Relaxed structures from a DFT study of the aqueous cleavage of the Si-H bond of SiH2(SiH3)-H (a cluster model of silicon) by HF; 3 further explicit waters

They can include metastable forms and fragments. Learned potentials proposed many of the starting structures.

The reactants' complex (1 F, 13 H, 3 O and 2 Si atoms, singlet), relaxed in B3LYP-D4 in a continuum of water:
19
pbc="F F F"
Si 0.684 -0.488 -1.832
Si 2.222 1.174 -1.213
H 3.602 0.766 -1.588
F -3.051 -0.369 0.407
O -1.488 -2.037 1.2
O 0.288 -0.293 2.17
O -1.276 1.694 1.077
H -0.707 -0.032 -1.588
H 0.92 -1.732 -1.053
H 0.831 -0.804 -3.278
H 1.905 2.454 -1.899
H 2.18 1.401 0.256
H -2.408 -1.102 0.712
H -1.117 -2.562 0.472
H -0.732 -1.484 1.553
H -0.151 0.501 1.776
H 1.184 -0.302 1.8
H -1.966 1.086 0.74
H -0.92 2.13 0.288

The products' complex (1 F, 13 H, 3 O and 2 Si atoms, singlet), relaxed in B3LYP-D4 in a continuum of water:
19
pbc="F F F"
Si -1.48 0.633 1.097
Si -0.977 1.237 -1.113
H 1.55 2.111 1.622
F -0.738 2.891 -1.023
O -1.273 -1.184 -1.411
O 0.75 -2.563 -0.259
O 2.574 -0.611 0.4
H -2.785 -0.08 1.147
H -0.436 -0.269 1.647
H -1.574 1.828 1.98
H 0.325 0.791 -1.648
H -2.092 1.168 -2.08
H -0.572 -1.734 -0.969
H 1.625 2.378 0.913
H 3.166 -0.414 -0.344
H -2.12 -1.573 -1.145
H 0.493 -2.985 0.575
H 2.159 0.242 0.61
H 1.405 -1.867 -0.001
